Relaxed crystal structures

TlV2NSe2 (P4/mmm), relaxed in r2SCAN:
{"group": "P4/mmm", "cell": {"a": 3.943, "c": 7.459}, "sites": [["N", "1a", 0, 0, 0], ["V", "2f", 0, 0.5, 0], ["Se", "2h", 0.5, 0.5, 0.2335], ["Tl", "1b", 0, 0, 0.5]]}
